Relaxed point defects in Pt5ZnSi (P4/mmm)

Each is one defect in a periodic cell, named by the atoms that it adds and removes. Nearby atoms may have rearranged, and its site needn't be the most stable one. Unless it was free, the lattice is the bulk crystal's, which may come from another functional.

One Pt vacancy (Pt39Si8Zn8), relaxed in r2SCAN:
55
Lattice="0 -7.7846 7.0012 -7.7846 0 7.0012 -15.5692 -15.5692 14.0025" pbc="T T T"
Si -3.892 -3.892 3.501
Si 0 -3.892 3.501
Si -3.892 0 3.501
Pt -1.943 -3.895 4.979
Pt -3.895 -1.943 4.979
Pt -7.785 -7.785 7.001
Pt -3.917 -7.785 7.001
Zn -1.917 -5.868 7.001
Zn -5.845 -5.845 7.001
Pt -7.785 -3.917 7.001
Pt -3.892 -3.892 7.001
Zn -5.868 -1.917 7.001
Pt -3.889 -9.727 9.024
Pt -9.727 -3.889 9.024
Pt -7.785 -9.72 9.054
Pt -9.72 -7.785 9.054
Pt -5.85 -7.785 9.054
Pt -7.785 -5.85 9.054
Si -11.677 -11.677 10.502
Si -7.785 -11.677 10.502
Si -11.677 -7.785 10.502
Si -7.785 -7.785 10.584
Pt -9.727 -11.674 11.98
Pt -5.842 -11.674 11.98
Pt -11.674 -9.727 11.98
Pt -7.785 -9.732 12.042
Pt -9.732 -7.785 12.042
Pt -5.837 -7.785 12.042
Pt -11.674 -5.842 11.98
Pt -7.785 -5.837 12.042
Pt -11.652 -15.569 14.002
Zn -13.652 -13.652 14.002
Zn -9.724 -13.629 14.002
Pt -15.569 -11.652 14.002
Pt -11.677 -11.677 14.002
Zn -13.629 -9.724 14.002
Zn -9.702 -9.702 14.002
Pt -15.569 -17.517 15.963
Pt -11.68 -17.512 16.025
Pt -17.517 -15.569 15.963
Pt -13.622 -15.569 15.963
Pt -15.569 -13.622 15.963
Pt -11.68 -13.627 16.025
Pt -17.512 -11.68 16.025
Pt -13.627 -11.68 16.025
Si -15.569 -15.569 17.421
Pt -13.627 -19.464 18.981
Pt -15.569 -17.504 18.951
Pt -17.504 -15.569 18.951
Pt -13.634 -15.569 18.951
Pt -19.464 -13.627 18.981
Pt -15.569 -13.634 18.951
Zn -17.509 -17.509 21.004
Pt -19.459 -21.411 23.026
Pt -21.411 -19.459 23.026
